Relaxed structures: In0.5625Al0.4375As0.375Sb0.625/AlAs0.0625Sb0.9375 on GaSb(001)

Each layer is strained to the substrate's lattice, and an alloy is one quasirandom cell.

A superlattice of the two layers (Al33As9In15Sb39), relaxed in r2SCAN:
96
Lattice="8.6394 0 0 0 8.6394 0 0 0 37.2611" pbc="T T T"
Al 4.266 4.332 0.617
In 0.063 4.329 0.681
In 0.089 8.61 0.816
In 4.247 8.609 0.797
Sb 6.37 4.326 2.207
Sb 2.284 4.408 2.343
Sb 6.478 0 2.433
As 2.178 8.533 2.412
In 2.208 2.067 3.877
Al 2.206 6.577 3.888
In 6.406 2.24 4.046
In 6.416 6.407 4.056
Sb 0.137 6.403 5.514
Sb 0.053 2.243 5.593
Sb 4.16 6.518 5.688
Sb 4.237 2.13 5.772
Al 0.181 4.341 7.146
Al 4.122 4.341 7.206
In 0.034 8.622 7.196
Al 4.262 8.623 7.323
Sb 6.499 4.334 8.454
As 6.401 8.631 8.574
As 2.119 4.324 8.688
As 2.215 8.638 8.756
Al 2.091 2.17 10.035
Al 2.092 6.471 10.033
In 6.531 2.101 10.13
In 6.538 6.544 10.134
As 0.139 2.126 11.52
As 0.136 6.506 11.506
Sb 4.197 6.406 11.636
Sb 4.185 2.223 11.66
In 0.067 4.324 13.001
In 0.169 8.623 13.087
Al 4.284 4.328 13.232
In 4.173 8.62 13.301
Sb 6.546 0.006 14.713
Sb 6.469 4.323 14.69
Sb 2.192 4.41 14.81
As 2.102 8.551 14.891
Al 2.141 6.575 16.345
In 2.139 2.09 16.354
In 6.501 2.155 16.438
In 6.503 6.494 16.438
Sb 4.203 6.528 18.012
Sb 0.037 2.141 18.149
Sb 4.286 2.127 18.107
Sb 0.126 6.512 18.054
Al 4.28 4.35 19.525
Al 0.045 4.349 19.571
Al 0.124 8.622 19.67
Al 4.204 8.622 19.656
Sb 6.471 4.347 21.039
Sb 2.176 4.327 21.125
As 2.168 8.636 21.112
Sb 6.479 8.62 21.069
Al 2.168 2.052 22.536
Al 2.168 6.591 22.547
Al 6.477 2.166 22.569
Al 6.477 6.479 22.616
Sb 0.011 2.147 24.09
Sb 4.314 2.146 24.103
Sb 0.019 6.494 24.111
Sb 4.305 6.496 24.124
Al 0.015 4.316 25.633
Al 4.309 4.316 25.643
Al 4.327 0.006 25.665
Al 8.637 0.006 25.652
Sb 2.158 0.002 27.187
Sb 6.486 0.001 27.193
Sb 2.157 4.317 27.188
Sb 6.486 4.318 27.191
Al 6.486 2.144 28.741
Al 2.157 2.16 28.721
Al 2.157 6.478 28.722
Al 6.486 6.494 28.741
Sb 0.014 2.134 30.277
Sb 4.309 2.14 30.261
Sb 0.013 6.5 30.283
Sb 4.31 6.494 30.266
Al 4.221 0.001 31.836
Al 4.328 4.313 31.768
Al 8.635 4.313 31.776
Al 0.102 0.001 31.868
As 2.178 0 33.271
Sb 6.464 0.008 33.293
Sb 2.164 4.313 33.283
Sb 6.479 4.303 33.324
Al 2.174 2.048 34.709
Al 2.172 6.585 34.696
Al 6.465 6.494 34.825
Al 6.463 2.136 34.873
Sb 0.056 2.102 36.292
Sb 4.258 2.176 36.349
Sb 4.277 6.448 36.305
Sb 0.039 6.521 36.252
